Relaxed structures from a DFT study of interstitial Al in Bi3SbTe6 (R-3m)

They can include metastable forms and reference structures, such as a clean host or a free molecule. Learned potentials proposed many of the starting structures, and made any amorphous part.

A periodic cell (18 Bi, 6 Sb and 36 Te atoms), relaxed in r2SCAN+rVV10:
60
Lattice="-4.3691 -2.5225 -10.4233 8.7383 5.045 -10.4233 0 -15.1351 0" pbc="T T T"
Sb 4.363 -7.573 -18.82
Bi 4.36 -0.018 -18.801
Te 4.373 -10.027 -17.091
Te 2.244 -6.334 -17.094
Te 2.137 1.234 -17.094
Te 4.364 -2.521 -17.025
Te -0.005 -12.677 -14.179
Te 2.233 -8.8 -14.176
Te 6.497 -8.799 -14.178
Te 4.367 -5.109 -14.177
Te 0.001 -5.045 -14.244
Te 2.129 -1.233 -14.178
Te 6.601 -1.232 -14.177
Te 4.37 2.524 -14.242
Bi -2.187 -11.354 -12.47
Bi 2.203 -11.352 -12.47
Bi 0.008 -7.55 -12.47
Bi -2.165 -3.785 -12.469
Bi 2.182 -3.785 -12.471
Bi 6.576 -3.785 -12.471
Sb 0.007 0.004 -12.451
Bi 4.378 0.017 -12.469
Bi 6.551 3.783 -12.47
Sb 4.377 -7.563 -12.449
Te -2.184 -13.875 -10.422
Te -0.001 -10.089 -10.424
Te 4.369 -10.09 -10.422
Te -2.185 -6.307 -10.423
Te 2.185 -6.306 -10.423
Te 6.554 -6.305 -10.423
Te 0 -2.523 -10.424
Te 4.37 -2.524 -10.423
Te 2.185 1.261 -10.423
Te 6.553 1.262 -10.424
Bi -0.009 -12.63 -8.378
Bi -2.207 -8.828 -8.375
Bi 2.187 -8.827 -8.376
Bi 6.534 -8.827 -8.377
Bi 4.361 -5.063 -8.376
Sb -0.008 -5.05 -8.398
Bi -2.182 -1.261 -8.376
Bi 2.166 -1.261 -8.377
Bi 6.556 -1.259 -8.377
Sb 4.362 2.518 -8.396
Te -2.232 -11.38 -6.669
Te 2.241 -11.38 -6.669
Te 0.002 -7.503 -6.669
Te -2.128 -3.813 -6.669
Te 2.136 -3.813 -6.67
Te 4.374 0.064 -6.668
Te 4.368 -7.568 -6.602
Te -0.001 -0.002 -6.605
Te 0.005 -10.092 -3.822
Te 2.125 -6.278 -3.753
Te -0.003 -2.585 -3.755
Te 2.232 1.288 -3.753
Bi 0.009 -12.595 -2.046
Sb 0.006 -5.039 -2.026
Te 0 -7.567 0
Te 0 0 0

A periodic cell (1 Al, 18 Bi, 6 Sb and 36 Te atoms, charge +3), relaxed in r2SCAN+rVV10:
61
Lattice="-4.3691 -2.5225 -10.4233 8.7383 5.045 -10.4233 0 -15.1351 0" pbc="T T T"
Te 4.352 -5.034 -20.813
Sb 4.355 -7.368 -19.051
Bi 4.368 -0.086 -18.928
Te 2.208 -13.859 -17.127
Te 4.381 -10.089 -17.11
Te 2.271 -6.331 -17.098
Te 4.333 -2.494 -17.016
Al 4.38 2.53 -16.359
Te 0.001 -5.044 -14.278
Te -0.011 -12.672 -14.172
Te 2.24 -8.823 -14.192
Te 6.528 -8.81 -14.198
Te 4.376 -5.112 -14.218
Te 2.127 -1.245 -14.173
Te 6.585 -1.214 -14.193
Te 4.35 -12.622 -13.791
Sb 4.441 -7.592 -12.567
Sb -0.049 -0.029 -12.552
Bi -2.211 -11.324 -12.512
Bi 0.014 -7.547 -12.518
Bi -2.12 -3.796 -12.475
Bi 2.192 -3.823 -12.512
Bi 6.579 -3.781 -12.517
Bi 2.01 -11.253 -12.328
Bi 4.364 -0.198 -12.329
Bi 6.696 3.867 -12.324
Te -2.168 -6.326 -10.453
Te 6.545 -6.284 -10.453
Te 2.163 -13.883 -10.357
Te -2.179 -13.841 -10.434
Te 4.354 -10.086 -10.426
Te -0.075 -10.044 -10.392
Te 2.184 -6.328 -10.39
Te 4.369 -2.61 -10.393
Te -4.316 -2.491 -10.41
Te 0.031 -2.536 -10.435
Te 6.548 1.247 -10.424
Sb 0.166 -5.156 -8.628
Sb 4.174 2.41 -8.601
Bi 6.479 -8.785 -8.503
Bi -2.073 -1.196 -8.468
Bi -0.052 -12.587 -8.321
Bi 2.168 -8.875 -8.321
Bi -2.216 -8.772 -8.285
Bi 4.4 -5.104 -8.285
Bi 2.18 -1.317 -8.325
Bi 6.504 -1.251 -8.321
Te -2.294 -11.359 -6.682
Te 2.242 -11.423 -6.669
Te 0.024 -7.476 -6.673
Te 2.118 -3.87 -6.684
Te -2.182 -3.773 -6.689
Te 4.331 0.086 -6.668
Te 4.374 -7.616 -6.587
Te 0.014 0.005 -6.597
Te 0.006 -10.085 -3.854
Te 2.126 -6.265 -3.797
Te 0.002 -2.554 -3.777
Te 2.233 1.287 -3.79
Bi 0.024 -12.55 -2.053
Sb 0.014 -4.969 -2.144

A periodic cell (1 Al, 18 Bi, 6 Sb and 36 Te atoms, charge +1), relaxed in r2SCAN+rVV10:
61
Lattice="-4.3691 -2.5225 -10.4233 8.7383 5.045 -10.4233 0 -15.1351 0" pbc="T T T"
Bi 4.432 -0.058 -18.84
Sb 4.313 -7.56 -18.749
Te 2.113 -13.911 -17.229
Te 4.342 -10.021 -17.061
Te 2.204 -6.314 -17.028
Te 4.349 -2.542 -17.019
Te 0.029 -5.036 -14.254
Te 4.384 2.532 -14.274
Te 2.259 -8.805 -14.218
Te 6.51 -8.769 -14.21
Te 4.366 -5.062 -14.245
Te 6.612 -1.208 -14.22
Te -0.064 -12.764 -14.055
Te 2.02 -1.239 -14.053
Bi 2.233 -11.341 -12.471
Bi 6.565 -11.342 -12.505
Bi 0.042 -7.569 -12.525
Sb 4.393 -7.513 -12.522
Bi 6.573 -3.746 -12.527
Bi 4.403 0.037 -12.472
Bi -2.229 -11.299 -12.414
Bi -2.165 -3.869 -12.433
Bi 2.21 -3.847 -12.415
Sb -0.051 -0.029 -12.137
Te 4.374 -10.031 -10.519
Te 6.607 1.24 -10.521
Te 0.01 -10.107 -10.425
Te -2.165 -6.341 -10.424
Te 2.186 -6.306 -10.425
Te 6.535 -6.269 -10.425
Te 4.361 -2.504 -10.425
Te 2.186 1.262 -10.424
Te -2.236 -13.851 -10.329
Te -0.003 -2.579 -10.329
Sb 4.421 2.552 -8.713
Bi -0.034 -12.651 -8.378
Bi 2.162 -8.764 -8.434
Bi 6.534 -8.743 -8.417
Bi 2.138 -1.271 -8.379
Bi 6.597 -1.312 -8.435
Bi -2.203 -8.865 -8.323
Sb -0.023 -5.099 -8.326
Bi 4.329 -5.043 -8.323
Bi -2.196 -1.27 -8.345
Te 2.35 -11.372 -6.796
Te 4.434 0.156 -6.793
Te -2.242 -11.402 -6.629
Te 4.343 -7.574 -6.594
Te 0.005 -7.55 -6.604
Te -2.139 -3.843 -6.639
Te 2.111 -3.806 -6.63
Te -0.012 -0.01 -6.576
Al 4.372 -12.607 -5.216
Te 0.02 -10.071 -3.831
Te 2.167 -6.299 -3.82
Te 0.027 -2.59 -3.788
Te 2.259 1.301 -3.618
Sb 0.058 -5.053 -2.1
Bi -0.062 -12.555 -2.01
Te 0 -7.567 -0.001
Te 0 0 -0.001

A periodic cell (1 Al, 18 Bi, 6 Sb and 36 Te atoms, charge +2, atomic moments summing to 0.6 μB), relaxed in r2SCAN+rVV10:
61
Lattice="-4.3691 -2.5225 -10.4233 8.7383 5.045 -10.4233 0 -15.1351 0" pbc="T T T"
Bi 4.438 -0.068 -18.844
Sb 4.319 -7.555 -18.748
Te 2.096 -13.921 -17.214
Te 4.343 -10.024 -17.068
Te 2.221 -6.31 -17.059
Te 4.364 -2.542 -17.036
Te 4.388 -12.6 -14.277
Te 2.252 -8.807 -14.212
Te 6.511 -8.771 -14.205
Te 4.353 -5.079 -14.21
Te 0.02 -5.05 -14.236
Te 6.609 -1.213 -14.213
Te -0.04 -12.761 -14.084
Te 2.036 -1.223 -14.088
Bi 2.255 -11.343 -12.471
Bi 0.041 -7.585 -12.507
Sb 4.384 -7.519 -12.524
Bi 6.559 -3.74 -12.508
Bi 4.412 0.057 -12.472
Bi 6.579 3.799 -12.515
Bi -2.233 -11.326 -12.417
Bi -2.158 -3.877 -12.426
Bi 2.182 -3.837 -12.416
Sb -0.04 -0.024 -12.151
Te 4.373 -10.056 -10.499
Te 6.586 1.249 -10.498
Te -2.216 -13.86 -10.351
Te 0.013 -10.113 -10.425
Te -2.167 -6.335 -10.423
Te 2.185 -6.306 -10.425
Te 6.537 -6.277 -10.426
Te 4.358 -2.497 -10.425
Te 2.185 1.262 -10.425
Te -0.002 -2.556 -10.35
Sb 4.41 2.546 -8.699
Bi -0.042 -12.668 -8.378
Bi 2.188 -8.774 -8.434
Bi 6.529 -8.733 -8.423
Bi 2.117 -1.269 -8.378
Bi 6.603 -1.286 -8.432
Bi -2.188 -8.872 -8.341
Sb -0.013 -5.093 -8.324
Bi 4.329 -5.027 -8.342
Bi -2.208 -1.275 -8.334
Te 2.335 -11.387 -6.763
Te 4.41 0.149 -6.764
Te -2.239 -11.398 -6.635
Te 4.35 -7.563 -6.612
Te 0.017 -7.534 -6.638
Te -2.141 -3.84 -6.644
Te 2.119 -3.805 -6.636
Te -0.016 -0.011 -6.573
Al 4.37 -12.61 -5.215
Te 0.007 -10.07 -3.813
Te 2.149 -6.302 -3.789
Te 0.027 -2.587 -3.782
Te 2.274 1.311 -3.635
Sb 0.051 -5.056 -2.101
Bi -0.068 -12.545 -2.005
Te 0.001 -7.567 -0.002
Te 0.001 0 -0.001

A periodic cell (1 Al, 18 Bi, 6 Sb and 36 Te atoms, charge +3), relaxed in r2SCAN+rVV10:
61
Lattice="-4.3691 -2.5225 -10.4233 8.7383 5.045 -10.4233 0 -15.1351 0" pbc="T T T"
Te 4.339 2.506 -20.807
Sb 4.346 -7.613 -18.774
Bi 4.381 -0.058 -18.752
Te 2.146 -13.894 -17.1
Te 4.388 -10.053 -17.085
Te 2.258 -6.325 -17.094
Te 4.348 -2.57 -17.027
Te 4.363 -12.613 -14.275
Te 0.047 -12.69 -14.198
Te 2.24 -8.791 -14.212
Te 6.473 -8.787 -14.168
Te 4.369 -5.109 -14.202
Te -0.014 -5.04 -14.244
Te 2.141 -1.183 -14.193
Te 6.614 -1.233 -14.215
Bi -2.126 -11.387 -12.561
Bi 2.183 -3.717 -12.562
Bi 2.219 -11.312 -12.484
Bi 0.024 -7.54 -12.507
Sb 4.346 -7.525 -12.49
Bi 6.59 -3.777 -12.509
Bi 4.421 0.012 -12.483
Bi 6.501 3.753 -12.548
Bi -2.192 -3.989 -12.353
Sb 0.186 0.108 -12.302
Te -2.183 -13.861 -10.425
Te -4.341 -10.127 -10.414
Te -0.013 -10.082 -10.437
Te 4.385 -10.09 -10.408
Te -2.189 -6.38 -10.395
Te 2.167 -6.265 -10.415
Te 6.487 -6.27 -10.395
Te 0.011 -2.527 -10.425
Te 4.37 -2.539 -10.438
Te 2.231 1.288 -10.425
Te 6.562 1.276 -10.408
Bi 2.169 -8.64 -8.567
Bi 6.708 -1.366 -8.566
Bi -2.333 -1.347 -8.567
Bi -0.077 -12.57 -8.504
Bi 2.18 -1.351 -8.506
Sb 4.493 2.591 -8.508
Sb -0.051 -5.044 -8.351
Bi -2.182 -8.866 -8.298
Bi 6.51 -8.787 -8.33
Bi 4.337 -5.024 -8.296
Te -2.238 -11.418 -6.656
Te 2.247 -11.368 -6.698
Te 0.018 -7.493 -6.669
Te -2.143 -3.786 -6.663
Te 2.098 -3.795 -6.656
Te 4.382 0.063 -6.7
Te 4.315 -7.566 -6.604
Te 0.028 0.018 -6.636
Al 2.206 1.275 -5.907
Te 0 -10.105 -3.822
Te 2.125 -6.275 -3.777
Te 0 -2.613 -3.744
Te 2.224 1.283 -3.343
Sb 0.022 -5.088 -2.067
Bi -0.182 -12.518 -1.93

A periodic cell (1 Al, 18 Bi, 6 Sb and 36 Te atoms, charge +3), relaxed in r2SCAN+rVV10:
61
Lattice="-4.3691 -2.5225 -10.4233 8.7383 5.045 -10.4233 0 -15.1351 0" pbc="T T T"
Sb 4.333 -7.55 -18.755
Bi 4.444 -0.077 -18.848
Te 2.072 -13.936 -17.193
Te 4.341 -10.02 -17.067
Te 2.246 -6.308 -17.099
Te 4.382 -2.541 -17.05
Te 4.392 -12.598 -14.277
Te 2.246 -8.809 -14.212
Te 6.51 -8.771 -14.203
Te 0.012 -5.064 -14.222
Te 4.343 -5.096 -14.175
Te 6.602 -1.217 -14.21
Te -0.022 -12.749 -14.125
Te 2.055 -1.213 -14.125
Bi 2.272 -11.344 -12.474
Bi 0.042 -7.602 -12.488
Sb 4.372 -7.527 -12.519
Bi 6.544 -3.732 -12.488
Bi 4.418 0.073 -12.474
Bi 6.595 3.808 -12.529
Bi -2.241 -11.355 -12.416
Bi -2.155 -3.888 -12.425
Bi 2.155 -3.831 -12.417
Sb -0.03 -0.016 -12.165
Te 4.375 -10.086 -10.467
Te 6.559 1.265 -10.466
Te -2.189 -13.877 -10.383
Te 0.016 -10.118 -10.425
Te -2.171 -6.325 -10.424
Te 2.185 -6.306 -10.425
Te 6.542 -6.286 -10.426
Te -0.004 -2.524 -10.382
Te 4.355 -2.494 -10.425
Te 2.186 1.262 -10.424
Sb 4.4 2.538 -8.685
Bi -0.048 -12.686 -8.377
Bi -2.174 -8.881 -8.361
Bi 2.217 -8.781 -8.433
Bi 6.524 -8.723 -8.423
Bi 4.33 -5.011 -8.361
Bi 2.099 -1.268 -8.376
Bi 6.61 -1.256 -8.432
Sb -0.001 -5.084 -8.329
Bi -2.226 -1.284 -8.32
Te 2.316 -11.399 -6.725
Te 0.029 -7.515 -6.676
Te 4.393 0.139 -6.722
Te -2.231 -11.396 -6.639
Te 4.357 -7.547 -6.626
Te -2.141 -3.84 -6.647
Te 2.126 -3.802 -6.638
Te -0.02 -0.014 -6.573
Al 4.371 -12.608 -5.216
Te -0.011 -10.07 -3.799
Te 0.028 -2.59 -3.78
Te 2.124 -6.304 -3.75
Te 2.3 1.327 -3.655
Sb 0.037 -5.063 -2.094
Bi -0.075 -12.536 -2.002
Te 0 -7.567 -0.001
Te 0 0.001 -0.001

A periodic cell (1 Al, 18 Bi, 6 Sb and 36 Te atoms, charge +1), relaxed in r2SCAN+rVV10:
61
Lattice="-4.3691 -2.5225 -10.4233 8.7383 5.045 -10.4233 0 -15.1351 0" pbc="T T T"
Te 4.348 -5.035 -20.77
Sb 4.367 -7.529 -18.833
Bi 4.393 -0.019 -18.694
Te 2.059 -13.931 -17.09
Te 4.377 -9.976 -17.045
Te 2.262 -6.322 -17.045
Te 4.387 -2.513 -16.949
Te 3.937 -12.845 -14.336
Te 6.477 -8.356 -14.251
Te 0.061 -5.028 -14.175
Bi 6.54 3.777 -14.168
Te -0.062 -12.658 -14.115
Te 2.246 -8.783 -14.123
Te 4.339 -5.048 -14.124
Te 2.106 -1.277 -14.116
Te 6.614 -1.214 -14.112
Sb 0.005 -15.122 -12.397
Bi 2.141 -11.36 -12.417
Bi -2.189 -11.346 -12.378
Bi 0.019 -7.544 -12.422
Sb 4.369 -7.483 -12.412
Bi -2.114 -3.778 -12.433
Bi 2.185 -3.773 -12.376
Bi 6.572 -3.765 -12.422
Bi 4.327 -0.015 -12.42
Al 6.558 -11.341 -11.413
Te -2.177 -13.881 -10.361
Te 2.148 -13.88 -10.408
Te 4.419 -10.095 -10.444
Te 8.685 -10.109 -10.42
Te -2.18 -6.254 -10.384
Te 2.178 -6.315 -10.352
Te 6.594 -6.313 -10.39
Te -0.005 -2.495 -10.357
Te 4.401 -2.513 -10.352
Te 6.562 1.325 -10.434
Te 0.005 -10.053 -10.35
Bi -0.018 -12.582 -8.365
Bi -2.202 -8.789 -8.377
Bi 4.394 -5.062 -8.383
Sb 0.03 -5.05 -8.414
Bi 2.198 -1.279 -8.365
Sb 4.306 -12.639 -8.344
Bi 6.539 -8.783 -8.276
Bi -2.127 -16.355 -8.246
Bi 2.171 -8.8 -8.247
Bi 6.568 -1.274 -8.242
Te -2.238 -11.298 -6.697
Te 2.202 -3.843 -6.701
Te 0.039 -15.106 -6.573
Te 2.233 -11.381 -6.616
Te 0.015 -7.479 -6.634
Te -2.083 -3.818 -6.622
Te 4.359 0.075 -6.615
Te 4.377 -7.541 -6.533
Te 0.025 -10.027 -3.756
Te 0.382 -2.815 -3.821
Te 2.236 -13.839 -3.725
Te 2.156 -6.318 -3.697
Bi 0.026 -12.544 -2.023
Sb 0.072 -5.076 -1.979

A periodic cell (1 Al, 18 Bi, 6 Sb and 36 Te atoms, charge +1), relaxed in r2SCAN+rVV10:
61
Lattice="-4.3691 -2.5225 -10.4233 8.7383 5.045 -10.4233 0 -15.1351 0" pbc="T T T"
Bi 4.43 0.023 -19.124
Sb 4.33 -7.559 -18.775
Te 2.254 1.221 -17.201
Te 4.356 -10.023 -17.082
Te 2.229 -6.324 -17.053
Te 4.428 -2.428 -17.149
Al 4.389 0.023 -15.656
Te 0.033 -5.041 -14.275
Te 0.016 -12.661 -14.184
Te 2.287 -8.827 -14.246
Te 6.509 -8.81 -14.216
Te 4.385 -5.11 -14.19
Te 2.151 -1.202 -14.081
Te 6.485 -1.223 -14.074
Te 4.309 2.441 -14.119
Bi 0.067 -7.569 -12.555
Bi -2.181 -11.315 -12.524
Sb 4.41 -7.575 -12.501
Bi -2.156 -3.783 -12.501
Bi 2.183 -3.842 -12.452
Bi 6.576 3.788 -12.47
Sb -0.06 -15.092 -12.412
Bi 2.16 -11.29 -12.404
Bi 6.593 -3.836 -12.434
Bi 4.302 -0.024 -12.166
Te -2.128 -6.346 -10.525
Te -2.2 -13.847 -10.419
Te -0.004 -10.088 -10.425
Te 4.384 -10.106 -10.42
Te 2.2 -6.329 -10.431
Te 6.554 -6.307 -10.426
Te -0.001 -2.523 -10.428
Te 8.724 -2.505 -10.432
Te 6.552 1.259 -10.428
Te 2.129 -13.834 -10.328
Te 4.363 -2.588 -10.341
Sb 0.065 -5.096 -8.458
Bi -2.185 -16.33 -8.405
Bi -2.167 -8.887 -8.439
Bi 6.518 -8.779 -8.414
Bi 2.155 -1.266 -8.352
Bi 6.535 -1.266 -8.381
Sb 4.333 2.497 -8.412
Bi -0.065 -12.609 -8.3
Bi 2.182 -8.863 -8.332
Bi 4.36 -5.119 -8.308
Te -2.152 -3.839 -6.777
Te -0.014 -7.52 -6.673
Te 2.112 -3.845 -6.665
Te 4.366 0.063 -6.651
Te -0.033 -15.138 -6.577
Te -2.285 -11.357 -6.604
Te 2.244 -11.399 -6.638
Te 4.36 -7.623 -6.543
Te 0.009 -10.036 -3.885
Te 2.253 -13.817 -3.768
Te 2.126 -6.256 -3.799
Te 0 -2.591 -3.779
Bi 0.014 -12.536 -2.12
Sb 0.033 -5.028 -2.024
Te 0.008 -15.066 -0.089

A periodic cell (1 Al, 18 Bi, 6 Sb and 36 Te atoms, charge +1), relaxed in r2SCAN+rVV10:
61
Lattice="-4.3691 -2.5225 -10.4233 8.7383 5.045 -10.4233 0 -15.1351 0" pbc="T T T"
Al 4.383 -7.576 -19.798
Bi 4.358 -0.037 -18.833
Sb 4.366 -7.555 -17.13
Te 4.364 -2.552 -17.08
Te 2.106 1.17 -17.138
Te 4.35 -10.496 -16.952
Te 1.805 -6.119 -16.973
Te 0.032 -12.673 -14.232
Te 2.219 -8.812 -14.181
Te 6.491 -8.826 -14.212
Te 4.333 -5.109 -14.199
Te -0.084 -5.004 -14.189
Te 2.133 -1.259 -14.218
Te 6.592 -1.255 -14.238
Te 4.378 2.426 -14.205
Sb 4.318 -7.603 -12.556
Sb 0.059 -0.028 -12.598
Bi 2.227 -11.4 -12.462
Bi -2.117 -11.329 -12.507
Bi -0.032 -7.531 -12.466
Bi 2.153 -3.79 -12.453
Bi 6.56 -3.788 -12.538
Bi 6.542 3.762 -12.467
Bi -2.191 -3.765 -12.432
Bi 4.396 -0.023 -12.447
Te 4.362 -10.095 -10.465
Te -2.217 -6.308 -10.487
Te 2.165 -6.329 -10.47
Te -0.007 -2.509 -10.47
Te 2.186 1.223 -10.485
Te 6.573 1.247 -10.481
Te -2.232 -13.848 -10.381
Te -4.356 -10.16 -10.392
Te 0.039 -10.086 -10.429
Te 8.694 -10.074 -10.434
Te 6.622 -6.288 -10.4
Te 4.365 -2.579 -10.449
Sb -0.023 -5.055 -8.475
Sb 4.37 2.505 -8.477
Bi 0.076 -12.609 -8.397
Bi 6.516 -8.89 -8.386
Bi -2.134 -8.792 -8.402
Bi 2.199 -8.832 -8.4
Bi 4.299 -5.065 -8.415
Bi -2.186 -1.335 -8.382
Bi 2.155 -1.265 -8.415
Bi 6.501 -1.233 -8.419
Te 2.315 -11.4 -6.708
Te 0.026 -7.452 -6.708
Te -2.117 -3.869 -6.702
Te 2.069 -3.827 -6.738
Te 4.349 0.095 -6.723
Te -1.785 -11.135 -6.553
Te 4.371 -7.568 -6.622
Te -0.005 -0.01 -6.645
Te 0.083 -10.056 -3.796
Te 2.143 -6.286 -3.811
Te -0.012 -2.597 -3.782
Te 2.231 1.27 -3.82
Sb 0.011 -5.01 -2.169
Bi 0.015 -12.628 -2.126

A periodic cell (1 Al, 36 Bi, 12 Sb and 72 Te atoms, charge +1), relaxed in r2SCAN+rVV10:
121
Lattice="-4.3691 -12.6126 10.4233 -13.1074 2.5225 10.4233 -13.1074 -2.5225 -10.4233" pbc="T T T"
Te -15.354 -3.812 -6.675
Te -15.352 -6.263 -3.757
Te -17.472 -2.59 -3.76
Te -13.101 -2.521 -3.829
Te -8.771 -2.514 -3.728
Bi -13.115 -5.034 -2.066
Bi -19.689 -1.291 -2.057
Bi -15.289 -1.269 -2.072
Bi -15.328 -8.83 -2.047
Sb -17.485 -5.045 -2.023
Sb -8.767 -4.962 -2.028
Bi -10.962 -1.284 -2.014
Bi -6.545 -1.248 -2.023
Te -17.471 -15.128 0.001
Te -15.299 -11.358 -0.023
Te -21.841 -7.562 0.015
Te -17.49 -7.566 0.006
Te -13.097 -7.555 -0.013
Te -19.67 -3.79 0.004
Te -15.293 -3.782 -0.006
Te -6.565 -3.776 0.018
Te -13.143 -0.026 0.046
Te -8.749 -0.006 0.019
Te -4.368 0 0.008
Te -10.959 -3.795 0.053
Bi -15.275 -13.859 2.042
Bi -21.852 -10.112 2.047
Sb -17.46 -10.097 1.999
Bi -13.093 -10.119 1.967
Bi -24.037 -6.308 2.02
Bi -19.651 -6.298 2.044
Bi -15.297 -6.305 2.001
Bi -26.206 -2.501 2.036
Sb -21.848 -2.495 1.991
Bi -17.484 -2.521 2
Sb -13.091 -2.509 1.996
Sb -4.36 -2.497 2.019
Bi -19.664 -13.852 2.055
Bi -10.947 -6.282 2.117
Bi -6.573 -6.265 2.107
Bi -8.743 -2.519 2.057
Te -17.473 -12.55 3.748
Te -24.178 -8.909 3.688
Te -19.61 -8.884 3.742
Te -15.294 -8.907 3.661
Te -21.874 -4.969 3.732
Te -23.977 -1.285 3.746
Te -19.736 -1.226 3.662
Te -21.85 -12.617 3.83
Te -13.101 -12.606 3.775
Te -10.898 -8.891 3.759
Te -6.631 -8.87 3.764
Te -26.22 -5.042 3.824
Te -17.464 -5.033 3.787
Te -13.123 -5.005 3.76
Te -4.383 -4.974 3.774
Te -15.267 -1.293 3.761
Te -10.999 -1.3 3.764
Te -6.503 -1.296 3.757
Te -8.752 -5.04 3.853
Te -22.229 -7.789 6.407
Te -19.591 -11.328 6.647
Te -17.083 -7.893 6.552
Te -13.059 -7.574 6.618
Te -4.372 -7.56 6.596
Bi -19.649 -6.295 6.609
Te -19.739 -3.273 6.567
Te -8.743 -0.005 6.588
Te -17.458 0.051 6.621
Te -24.116 -11.359 6.656
Te -15.312 -11.387 6.688
Te -10.862 -11.316 6.678
Te -6.613 -11.319 6.666
Te -26.264 -7.628 6.662
Te -8.733 -7.626 6.673
Te -15.239 -3.752 6.679
Te -10.976 -3.753 6.675
Te -23.965 -3.726 6.661
Te -6.493 -3.746 6.674
Te -13.115 -0.06 6.665
Bi -21.885 -10.12 8.337
Bi -24.072 -6.33 8.344
Sb -17.429 -10.16 8.391
Sb -26.237 -10.106 8.395
Bi -13.102 -10.093 8.393
Sb -8.745 -10.095 8.397
Bi -4.383 -10.079 8.362
Bi -15.237 -6.343 8.378
Bi -10.922 -6.313 8.392
Bi -6.548 -6.317 8.372
Sb -13.121 -2.526 8.402
Bi -8.749 -2.512 8.368
Bi -17.467 -2.448 8.387
Bi -10.926 1.245 8.359
Bi -15.295 1.268 8.392
Al -19.672 -6.311 9.37
Te -19.668 -8.777 10.347
Te -26.226 -12.61 10.398
Te -21.837 -12.61 10.408
Te -15.331 -8.863 10.405
Te -24.008 -8.815 10.361
Te -10.928 -8.835 10.423
Te -6.563 -8.83 10.419
Te -21.8 -5.069 10.352
Te -17.541 -5.078 10.358
Te -13.115 -5.033 10.428
Te -15.283 -1.26 10.441
Te -10.931 -1.262 10.412
Bi -24.054 -11.32 12.391
Sb -13.118 -7.59 12.39
Bi -19.66 -11.382 12.538
Bi -15.304 -11.354 12.472
Bi -10.906 -11.341 12.484
Sb -21.877 -7.582 12.493
Bi -17.462 -7.601 12.524
Bi -15.241 -3.748 12.543
Te -21.892 -10.036 14.181
Te -13.128 -10.033 14.161
Te -15.24 -6.356 14.177
Te -17.485 -10.099 14.268
Te -15.24 -8.793 17.086

A periodic cell (1 Al, 36 Bi, 12 Sb and 72 Te atoms, charge +2, atomic moments summing to 0.6 μB), relaxed in r2SCAN+rVV10:
121
Lattice="-4.3691 -12.6126 10.4233 -13.1074 2.5225 10.4233 -13.1074 -2.5225 -10.4233" pbc="T T T"
Te -15.326 -3.817 -6.674
Te -15.31 -6.259 -3.767
Te -17.45 -2.575 -3.793
Te -13.107 -2.517 -3.812
Te -10.793 -6.233 -3.662
Te -8.738 -2.639 -3.658
Bi -15.287 -8.827 -2.065
Sb -17.47 -5.053 -2.093
Bi -19.663 -1.261 -2.105
Bi -15.293 -1.257 -2.056
Bi -13.133 -4.993 -2.003
Bi -10.994 -1.251 -1.997
Bi -6.495 -1.245 -1.997
Sb -8.735 -5.036 -1.683
Te -19.644 -3.788 -0.062
Te -15.284 -11.344 -0.012
Te -17.468 -7.563 -0.011
Te -13.098 -7.562 0.007
Te -15.29 -3.783 0
Te -17.485 -0.003 -0.009
Te -13.117 -0.003 0.013
Te -8.744 -0.013 0.019
Te -4.368 -0.002 -0.003
Te -8.746 -7.579 0.058
Te -10.939 -3.779 0.061
Te -6.546 -3.778 0.06
Sb -21.845 -2.531 1.682
Bi -19.644 -13.848 2.035
Bi -15.259 -13.8 1.988
Bi -21.843 -10.087 2.029
Sb -17.471 -10.077 2.009
Bi -24.089 -6.322 1.997
Bi -19.592 -6.317 1.996
Bi -26.23 -2.562 2
Bi -17.449 -2.573 2.001
Bi -13.11 -10.081 2.055
Bi -15.29 -6.31 2.054
Bi -10.925 -6.306 2.104
Bi -6.552 -6.305 2.106
Sb -13.112 -2.514 2.095
Bi -8.739 -2.515 2.109
Sb -4.348 -2.499 2.077
Te -17.47 -12.55 3.729
Te -24.093 -8.854 3.736
Te -19.605 -8.854 3.733
Te -21.845 -4.927 3.657
Te -23.927 -1.319 3.654
Te -19.786 -1.332 3.664
Te -21.834 -12.604 3.804
Te -13.117 -12.609 3.811
Te -15.36 -8.868 3.755
Te -10.89 -8.879 3.799
Te -6.614 -8.878 3.793
Te -26.22 -5.046 3.802
Te -17.476 -5.05 3.808
Te -13.134 -4.992 3.795
Te -4.369 -4.983 3.785
Te -15.275 -1.311 3.769
Te -11.002 -1.289 3.797
Te -6.496 -1.284 3.786
Te -8.751 -5.05 3.861
Al -21.845 -2.52 5.21
Te -24.066 -11.301 6.625
Te -21.838 -7.569 6.613
Te -13.117 -7.577 6.62
Te -4.351 -7.556 6.599
Te -10.981 -3.762 6.642
Te -6.474 -3.756 6.628
Te -13.109 -0.059 6.641
Te -17.472 -0.002 6.622
Te -8.73 0.003 6.562
Te -19.592 -11.311 6.663
Te -15.351 -11.328 6.691
Te -10.864 -11.326 6.683
Te -6.604 -11.313 6.665
Te -26.185 -7.611 6.656
Te -17.486 -7.627 6.693
Te -8.734 -7.627 6.665
Te -15.253 -3.753 6.677
Te -19.762 -3.723 6.767
Sb -26.219 -10.085 8.328
Sb -13.128 -2.543 8.349
Bi -8.738 -2.53 8.315
Bi -10.925 1.261 8.319
Bi -21.843 -10.1 8.366
Sb -17.483 -10.102 8.414
Bi -13.111 -10.095 8.394
Sb -8.743 -10.088 8.397
Bi -4.376 -10.078 8.363
Bi -23.998 -6.358 8.417
Bi -19.695 -6.378 8.436
Bi -15.309 -6.334 8.388
Bi -10.937 -6.325 8.376
Bi -6.547 -6.318 8.363
Bi -17.459 -2.485 8.425
Bi -15.296 1.264 8.371
Te -26.208 -12.596 10.366
Te -24.029 -8.828 10.424
Te -19.672 -8.836 10.438
Te -15.298 -8.832 10.434
Te -10.922 -8.83 10.423
Te -6.55 -8.828 10.408
Te -17.491 -5.045 10.441
Te -13.107 -5.04 10.426
Te -8.734 -5.034 10.403
Te -15.292 -1.261 10.425
Te -10.928 -1.266 10.366
Bi -24.062 -11.298 12.431
Sb -13.103 -7.571 12.444
Bi -19.666 -11.353 12.492
Bi -15.299 -11.341 12.484
Bi -10.909 -11.334 12.473
Sb -21.842 -7.571 12.52
Bi -17.47 -7.578 12.484
Bi -15.29 -3.788 12.477
Te -17.492 -10.099 14.248
Te -21.876 -10.044 14.192
Te -13.113 -10.029 14.179
Te -15.239 -6.347 14.183
Te -15.233 -8.777 17.055
Te -17.462 -10.091 20.827
